Relaxed structures: In0.8125Ga0.1875As/In0.8125Al0.1875As on In0.8125Al0.1875As(001)

Each layer is strained to the substrate's lattice, and an alloy is one quasirandom cell.

Bulk In0.8125Ga0.1875As, strained in its (001) plane (16 As, 3 Ga and 13 In atoms), relaxed in r2SCAN+rVV10:
32
Lattice="8.4952 0 0 0 8.4952 0 0 0 12.0004" pbc="T T T"
Ga 4.266 4.27 0.783
In 8.476 4.265 0.773
In 4.265 8.48 0.782
In 8.47 8.476 0.779
As 2.22 4.25 2.163
As 2.129 0.002 2.279
As 6.276 4.341 2.251
As 6.355 8.394 2.367
In 2.165 2.165 3.75
In 6.334 2.156 3.749
In 2.156 6.335 3.751
Ga 6.33 6.331 3.751
As 8.394 6.355 5.134
As 0.002 2.129 5.221
As 4.25 2.221 5.337
As 4.341 6.275 5.25
Ga 4.27 4.265 6.72
In 8.481 4.265 6.717
In 4.265 8.476 6.727
In 8.476 8.47 6.721
As 2.226 4.262 8.131
As 6.275 4.248 8.16
As 2.133 8.489 8.25
As 6.361 0.001 8.28
In 2.165 6.335 9.743
In 2.167 2.167 9.75
In 6.335 2.164 9.757
In 6.332 6.332 9.75
As 0.001 6.362 11.221
As 8.488 2.133 11.251
As 4.248 6.274 11.341
As 4.262 2.227 11.37

A superlattice of the two layers (5 Al, 48 As, 5 Ga and 38 In atoms), relaxed in r2SCAN:
96
Lattice="8.4952 0 0 0 8.4952 0 0 0 35.9995" pbc="T T T"
In 8.455 4.292 0.743
Ga 4.294 4.298 0.751
In 8.444 8.443 0.752
In 4.287 8.453 0.752
As 2.224 4.278 2.11
As 2.128 8.475 2.227
As 6.278 4.349 2.253
As 6.352 8.386 2.368
In 2.166 2.166 3.691
In 6.337 2.155 3.739
In 2.156 6.336 3.737
Ga 6.33 6.331 3.756
As 8.399 6.355 5.131
As 0.016 2.128 5.197
As 4.335 6.275 5.246
As 4.239 2.22 5.312
Ga 4.265 4.26 6.711
In 8.484 4.259 6.709
In 4.26 8.48 6.72
In 8.48 8.474 6.714
As 2.226 4.26 8.132
As 6.274 4.245 8.155
As 6.361 0.002 8.274
As 2.133 8.489 8.25
In 2.164 6.335 9.747
In 2.167 2.166 9.754
In 6.335 2.164 9.76
In 6.332 6.332 9.754
As 0.003 6.361 11.232
As 8.49 2.133 11.256
As 4.261 2.226 11.375
As 4.245 6.274 11.352
Ga 4.261 4.265 12.798
In 8.48 4.26 12.787
In 4.26 8.484 12.798
In 8.474 8.48 12.793
As 2.22 4.239 14.195
As 2.128 0.015 14.309
As 6.276 4.336 14.261
As 6.356 8.399 14.374
In 2.167 2.164 15.815
In 6.336 2.155 15.769
In 2.156 6.338 15.769
Ga 6.329 6.333 15.752
As 8.385 6.354 17.138
As 8.475 2.128 17.279
As 4.35 6.271 17.256
As 4.277 2.225 17.397
Al 4.293 4.291 18.754
In 8.449 4.288 18.752
In 8.442 8.445 18.755
In 4.29 8.453 18.755
As 2.225 4.279 20.11
As 2.128 8.474 20.23
As 6.269 4.357 20.258
As 6.354 8.387 20.375
In 2.165 2.166 21.693
In 6.336 2.159 21.739
In 2.159 6.336 21.742
Al 6.335 6.335 21.758
As 8.399 6.356 23.13
As 0.015 2.131 23.199
As 4.344 6.268 23.247
As 4.237 2.224 23.317
Al 4.261 4.261 24.714
In 8.484 4.262 24.714
In 4.258 8.477 24.715
In 8.481 8.474 24.713
As 2.227 4.26 26.131
As 6.269 4.246 26.152
As 2.132 8.489 26.249
As 6.361 0.002 26.271
In 2.162 6.336 27.748
In 2.164 2.164 27.752
In 6.335 2.163 27.757
In 6.332 6.333 27.753
As 0.001 6.362 29.233
As 8.489 2.132 29.255
As 4.259 2.227 29.372
As 4.245 6.269 29.352
Al 4.261 4.261 30.791
In 8.477 4.259 30.788
In 4.261 8.485 30.79
In 8.473 8.482 30.792
As 2.223 4.238 32.187
As 2.13 0.016 32.305
As 6.268 4.343 32.256
As 6.354 8.399 32.374
Al 6.336 6.333 33.746
In 2.166 2.167 33.811
In 6.338 2.16 33.762
In 2.158 6.336 33.766
As 8.386 6.357 35.129
As 4.355 6.276 35.244
As 8.475 2.128 35.274
As 4.28 2.226 35.39
